Relaxed surfaces of ThW6S8 (R-3)

Miller indices refer to the conventional cell with roughly a = 9.1 Å, c = 11.4 Å. A slab's termination, or an adsorbate's site, needn't be the most stable one. Unless it was free, the lattice is the bulk crystal's, which may come from another functional.

A (11-20) slab (24 S, 3 Th and 18 W atoms), relaxed in r2SCAN:
45
Lattice="6.5102 0 0 0.2058 9.277 0 0 0 30.4873" pbc="T T F"
S 4.06 0.487 7.77
S 0.871 0.345 8.869
W 3.036 8.224 9.166
S 5.115 6.872 9.51
W 2.893 1.456 9.67
W 5.074 0.044 9.951
S 4.983 2.462 10.429
S 1.818 6.732 10.641
Th 6.418 4.771 11.024
W 1.731 9.153 11.264
S 1.711 2.388 11.634
W 3.9 7.64 11.565
W 3.83 1.007 12.116
S 4.155 5.261 12.438
S 5.935 8.751 12.41
S 2.647 8.737 13.528
S 0.935 5.26 13.565
W 2.81 3.681 13.686
S 4.959 2.318 14.063
W 2.994 6.304 14.411
W 5.133 4.726 14.601
Th 0 0 15.244
S 1.608 2.236 15.187
S 5.108 7.041 15.3
W 1.583 4.551 15.886
W 3.722 2.973 16.076
S 1.757 6.959 16.425
W 3.906 5.596 16.801
S 5.781 4.017 16.922
S 4.069 0.54 16.959
S 2.561 4.016 18.049
S 0.781 0.526 18.078
W 2.886 8.27 18.371
W 2.816 1.637 18.922
S 5.005 6.889 18.854
W 4.985 0.124 19.224
Th 0.298 4.506 19.463
S 4.898 2.545 19.846
S 1.733 6.815 20.058
W 1.642 9.233 20.537
W 3.823 7.821 20.817
S 1.601 2.405 20.977
W 3.68 1.053 21.321
S 5.845 8.932 21.618
S 2.656 8.79 22.718

A (10-11) slab (32 S, 4 Th and 24 W atoms), relaxed in r2SCAN:
60
Lattice="6.5102 0 0 0.2058 13.0187 0 0 0 28.6371" pbc="T T F"
S 4.939 2.779 8.508
S 4.977 9.113 8.562
S 1.829 2.027 8.948
W 2.991 4.007 9.338
S 1.76 8.102 9.28
W 2.944 10.176 9.294
S 4.121 12.277 9.36
Th 6.264 0.567 9.487
S 4.392 5.901 9.581
S 1.016 5.088 10.23
S 1.003 11.24 10.167
W 3.708 1.703 10.455
W 3.858 8.129 10.499
W 5.182 10.418 10.633
W 5.236 3.937 10.712
W 1.61 2.955 11.347
W 1.687 9.286 11.443
W 3.047 5.185 11.623
W 3.017 11.647 11.575
S 5.796 1.741 11.933
S 5.9 8.267 11.853
S 2.424 0.97 12.563
S 2.668 7.447 12.715
S 5.143 11.633 12.737
W 3.877 2.97 12.826
W 4.004 9.499 12.84
S 5.12 5.039 12.858
S 1.77 4.217 13.487
S 1.838 10.685 13.506
Th 0.252 6.818 14.123
Th 0.262 12.913 14.514
S 5.048 2.495 15.15
S 5.187 9.046 15.131
S 1.699 1.673 15.779
W 2.941 3.742 15.811
W 3.021 10.232 15.797
S 1.881 8.098 15.9
S 4.357 12.284 15.922
S 4.395 5.742 16.074
S 1.022 4.971 16.704
S 1.125 11.463 16.784
W 3.772 1.527 17.014
W 4.007 8.084 17.062
W 5.337 10.444 17.195
W 5.209 3.757 17.29
W 1.583 2.775 17.925
W 1.842 9.313 18.004
W 3.167 11.602 18.139
W 3.11 5.009 18.182
S 5.803 1.624 18.407
S 6.021 8.49 18.47
S 2.427 0.811 19.057
Th 0.555 6.145 19.15
W 3.828 2.705 19.299
S 2.904 7.453 19.277
W 4.08 9.555 19.343
S 5.264 11.629 19.357
S 4.99 4.685 19.689
S 1.88 3.933 20.129
S 2.047 10.617 20.075

A (01-12) slab (24 S, 3 Th and 18 W atoms), relaxed in r2SCAN:
45
Lattice="6.5102 0 0 0 9.1337 0 0 0 29.7107" pbc="T T F"
S 4.782 0.057 7.714
S 1.559 8.057 7.872
W 2.743 0.91 8.649
W 3.556 7.713 9.194
S 0.694 1.803 9.635
S 3.956 2.936 9.628
W 4.886 0.663 10.089
W 1.317 8.523 10.279
Th 0.001 4.42 10.432
S 5.52 7.33 10.61
S 2.225 6.262 10.722
W 2.603 1.548 11.231
W 3.497 8.234 11.817
S 4.772 4.546 12.445
S 4.73 1.096 12.541
S 1.426 3.415 12.575
S 1.395 9.118 12.64
W 2.66 5.443 13.208
W 3.589 3.023 13.896
S 0.621 6.309 14.28
S 3.906 7.416 14.251
W 4.823 5.209 14.755
Th 6.304 0 14.855
W 1.275 3.924 14.956
S 5.477 2.825 15.43
S 2.192 1.717 15.459
W 2.509 6.111 15.815
W 3.438 3.69 16.502
S 4.703 0.015 17.071
S 4.673 5.719 17.136
S 1.369 8.038 17.169
S 1.327 4.587 17.266
W 2.602 0.9 17.894
W 3.495 7.586 18.479
S 3.873 2.872 18.989
S 0.578 1.804 19.101
Th 6.098 4.714 19.278
W 4.782 0.611 19.432
W 1.213 8.471 19.622
S 2.142 6.198 20.083
S 5.405 7.331 20.076
W 2.543 1.421 20.517
W 3.355 8.224 21.062
S 4.54 1.077 21.839
S 1.316 9.077 21.996

A (21-31) slab (32 S, 4 Th and 24 W atoms), relaxed in r2SCAN with the first 27 atoms held:
60
Lattice="6.5102 0 0 0.3087 14.6457 0 0 0 29.3941" pbc="T T F"
W 3.998 7.84 12.113
S 1.865 9.268 12.149
S 1.924 13.918 12.5
W 5.133 1.836 12.662
W 2.989 3.383 12.921
S 2.6 5.96 12.906
S 4.424 11.804 13.596
W 4.036 14.38 13.58
W 1.583 1.283 13.84
S 5.1 3.846 14.001
S 5.159 8.496 14.352
W 3.026 9.924 14.388
S 5.785 0.472 14.736
Th 0.206 5.966 14.697
S 1.137 11.46 14.658
W 3.896 2.009 15.006
S 1.763 3.437 15.042
S 1.821 8.087 15.393
W 5.338 10.65 15.554
S 2.497 0.129 15.799
W 3.195 12.198 15.814
S 4.321 5.972 16.488
W 3.933 8.549 16.473
W 1.789 10.097 16.733
S 5.306 12.66 16.894
S 5.056 2.665 17.245
W 2.923 4.093 17.281
S 4.383 9.255 7.969
S 5.062 5.827 8.285
W 3.117 7.287 8.513
S 1.114 8.624 8.838
S 1.976 5.323 9.029
W 5.33 7.843 9.75
Th 6.395 4.264 10.134
W 3.125 9.277 10.055
W 3.853 5.676 10.515
S 4.068 2.976 10.684
W 1.706 7.176 10.811
S 5.194 9.795 11.147
S 5.261 14.337 11.388
W 2.886 1.067 11.534
S 0.959 2.445 11.8
S 5.942 6.393 11.809
Th 6.698 11.8 12.19
Th 0.248 0.162 17.326
S 1.046 5.66 17.545
S 5.981 9.377 17.605
W 4.055 10.796 17.841
S 1.994 12.248 18
S 1.802 2.133 18.368
W 5.256 4.856 18.465
S 2.722 8.935 18.639
W 3.098 6.38 18.734
W 3.904 2.797 19.417
W 1.736 4.24 19.657
S 5.203 6.866 19.877
S 5.936 3.6 20.55
W 3.965 5.023 20.772
S 1.973 6.349 20.89
S 2.786 3.055 21.547
